Relaxed crystal structures

KNaFe4O7 (P63mc), relaxed in r2SCAN:
{"group": "P6_3mc", "cell": {"a": 6.346, "c": 10.273}, "sites": [["K", "2b", "2/3", "1/3", 0.5], ["Na", "2b", "2/3", "1/3", 0.8685], ["Fe", "2a", 0, 0, 0.4356], ["Fe", "6c", 0.1722, 0.8278, 0.6789], ["O", "6c", 0.4909, 0.5091, 0.7326], ["O", "2a", 0, 0, 0.2481], ["O", "6c", 0.1538, 0.8462, 0.5027]]}

CsKFe4O7 (P63mc), relaxed in r2SCAN:
{"group": "P6_3mc", "cell": {"a": 6.582, "c": 10.641}, "sites": [["Cs", "2b", "2/3", "1/3", 0.5], ["K", "2b", "2/3", "1/3", 0.8753], ["Fe", "2a", 0, 0, 0.4443], ["Fe", "6c", 0.1702, 0.8298, 0.6852], ["O", "6c", 0.482, 0.518, 0.7287], ["O", "2a", 0, 0, 0.2593], ["O", "6c", 0.1447, 0.8553, 0.5165]]}

CsKFe4O7 (P63mc), relaxed in HSE06:
{"group": "P6_3mc", "cell": {"a": 6.618, "c": 10.716}, "sites": [["Cs", "2b", "2/3", "1/3", 0.5], ["K", "2b", "2/3", "1/3", 0.8741], ["Fe", "2a", 0, 0, 0.4459], ["Fe", "6c", 0.1709, 0.8291, 0.684], ["O", "6c", 0.4815, 0.5185, 0.7273], ["O", "2a", 0, 0, 0.2595], ["O", "6c", 0.1451, 0.8549, 0.5163]]}

K2BaFe6O11 (P4bm), relaxed in r2SCAN:
{"group": "P4bm", "cell": {"a": 10.89, "c": 5.249}, "sites": [["Ba", "2a", 0, 0, 0], ["K", "4c", 0.6763, 0.1763, 0.0122], ["Fe", "8d", 0.2097, 0.0779, 0.5279], ["Fe", "4c", 0.1191, 0.6191, 0.0381], ["O", "8d", 0.2301, 0.0768, 0.1793], ["O", "8d", 0.0781, 0.1712, 0.6357], ["O", "4c", 0.1495, 0.6495, 0.6912], ["O", "2b", 0.5, 0, 0.0755]]}

RbKFe4O7 (P63mc), relaxed in r2SCAN:
{"group": "P6_3mc", "cell": {"a": 6.549, "c": 10.589}, "sites": [["Rb", "2b", "2/3", "1/3", 0.5], ["K", "2b", "2/3", "1/3", 0.8701], ["Fe", "2a", 0, 0, 0.4378], ["Fe", "6c", 0.1702, 0.8298, 0.6796], ["O", "6c", 0.4832, 0.5168, 0.7233], ["O", "2a", 0, 0, 0.2528], ["O", "6c", 0.1454, 0.8546, 0.5101]]}

CsKFe4O7 (F-43m), relaxed in r2SCAN:
{"group": "F-43m", "cell": {"a": 9.249}, "sites": [["K", "4a", 0, 0, 0], ["Cs", "4d", 0.75, 0.75, 0.75], ["Fe", "16e", 0.3788, 0.3788, 0.3788], ["O", "4c", 0.25, 0.25, 0.25], ["O", "24f", 0.2776, 0, 0]]}

CsKFe4O7 (P312), relaxed in r2SCAN:
{"group": "P312", "cell": {"a": 5.246, "c": 7.002}, "sites": [["Cs", "1d", "1/3", "2/3", 0.5], ["K", "1f", "2/3", "1/3", 0.5], ["Fe", "1c", "1/3", "2/3", 0], ["Fe", "1e", "2/3", "1/3", 0], ["Fe", "2g", 0, 0, 0.2301], ["O", "1b", 0, 0, 0.5], ["O", "6l", 0.3454, 0.0024, 0.1575]]}

CsKFe4O7 (P312), relaxed in HSE06:
{"group": "P312", "cell": {"a": 5.257, "c": 7.015}, "sites": [["Cs", "1d", "1/3", "2/3", 0.5], ["K", "1f", "2/3", "1/3", 0.5], ["Fe", "1c", "1/3", "2/3", 0], ["Fe", "1e", "2/3", "1/3", 0], ["Fe", "2g", 0, 0, 0.2299], ["O", "1b", 0, 0, 0.5], ["O", "6l", 0.3455, 0.0019, 0.1572]]}
